Relaxed crystal structures

NaAl5Ti2O12 (Pbam), relaxed in r2SCAN:
{"group": "Pbam", "cell": {"a": 9.074, "b": 15.354, "c": 2.915}, "sites": [["Na", "2a", 0, 0, 0], ["Al", "2d", 0, 0.5, 0.5], ["Al", "4g", 0.1877, 0.3533, 0], ["Al", "4h", 0.0137, 0.8014, 0.5], ["Ti", "4g", 0.2328, 0.6428, 0], ["O", "4g", 0.1077, 0.5506, 0], ["O", "4g", 0.1051, 0.2472, 0], ["O", "4g", 0.1175, 0.8521, 0], ["O", "4h", 0.141, 0.7049, 0.5], ["O", "4h", 0.1317, 0.4058, 0.5], ["O", "4h", 0.131, 0.1053, 0.5]]}
